Relaxed structures: Mg2CuInS4

In Mg2CuInS4, a fraction x of the Mg atoms was replaced by Zn. Every composition used one cell of 8 atoms with 2 of these sites, and the atoms and the lattice relaxed.

Mg2CuInS4 (I-42m), relaxed in LDA (our DFT code):
{"group": "I-42m", "cell": {"a": 5.52, "c": 11.002}, "sites": [["Cu", "2a", 0, 0, 0], ["In", "2b", 0, 0, 0.5], ["Mg", "4d", 0, 0.5, 0.25], ["S", "8i", 0.2352, 0.2352, 0.8789]]}

Mg2CuInS4 (I-42m), relaxed in r2SCAN+D3(BJ)-ATM (our DFT code):
{"group": "I-42m", "cell": {"a": 5.587, "c": 11.112}, "sites": [["Cu", "2a", 0, 0, 0], ["In", "2b", 0, 0, 0.5], ["Mg", "4d", 0, 0.5, 0.25], ["S", "8i", 0.2382, 0.2382, 0.8776]]}

MgZnCuInS4 (I-4), relaxed in PBEsol (VASP):
{"group": "I-4", "cell": {"a": 5.511, "c": 10.956}, "sites": [["Cu", "2a", 0, 0, 0], ["In", "2b", 0, 0, 0.5], ["Mg", "2c", 0, 0.5, 0.25], ["S", "8g", 0.2266, 0.2442, 0.8752], ["Zn", "2d", 0, 0.5, 0.75]]}

MgZnCuInS4 (I-4), relaxed in LDA (our DFT code):
{"group": "I-4", "cell": {"a": 5.453, "c": 10.83}, "sites": [["Cu", "2a", 0, 0, 0], ["In", "2b", 0, 0, 0.5], ["Mg", "2c", 0, 0.5, 0.25], ["S", "8g", 0.2251, 0.2435, 0.8752], ["Zn", "2d", 0, 0.5, 0.75]]}

MgZnCuInS4 (I-4), relaxed in r2SCAN-L (VASP):
{"group": "I-4", "cell": {"a": 5.535, "c": 11.045}, "sites": [["Cu", "2a", 0, 0, 0], ["In", "2b", 0, 0, 0.5], ["Mg", "2c", 0, 0.5, 0.25], ["S", "8g", 0.2308, 0.2442, 0.8738], ["Zn", "2d", 0, 0.5, 0.75]]}

MgZnCuInS4 (I-4), relaxed in r2SCAN+D3(BJ)-ATM (our DFT code):
{"group": "I-4", "cell": {"a": 5.518, "c": 10.983}, "sites": [["Cu", "2a", 0, 0, 0], ["In", "2b", 0, 0, 0.5], ["Mg", "2c", 0, 0.5, 0.25], ["S", "8g", 0.2292, 0.2449, 0.8745], ["Zn", "2d", 0, 0.5, 0.75]]}

Zn2CuInS4 (I-42m), relaxed in LDA (our DFT code):
{"group": "I-42m", "cell": {"a": 5.362, "c": 10.755}, "sites": [["Cu", "2a", 0, 0, 0], ["In", "2b", 0, 0, 0.5], ["S", "8i", 0.2333, 0.2333, 0.8714], ["Zn", "4d", 0, 0.5, 0.25]]}

Zn2CuInS4 (I-42m), relaxed in r2SCAN-L (VASP):
{"group": "I-42m", "cell": {"a": 5.457, "c": 10.989}, "sites": [["Cu", "2a", 0, 0, 0], ["In", "2b", 0, 0, 0.5], ["S", "8i", 0.2363, 0.2363, 0.8711], ["Zn", "4d", 0, 0.5, 0.25]]}

Zn2CuInS4 (I-42m), relaxed in r2SCAN+D3(BJ)-ATM (our DFT code):
{"group": "I-42m", "cell": {"a": 5.433, "c": 10.916}, "sites": [["Cu", "2a", 0, 0, 0], ["In", "2b", 0, 0, 0.5], ["S", "8i", 0.2359, 0.2359, 0.8713], ["Zn", "4d", 0, 0.5, 0.25]]}
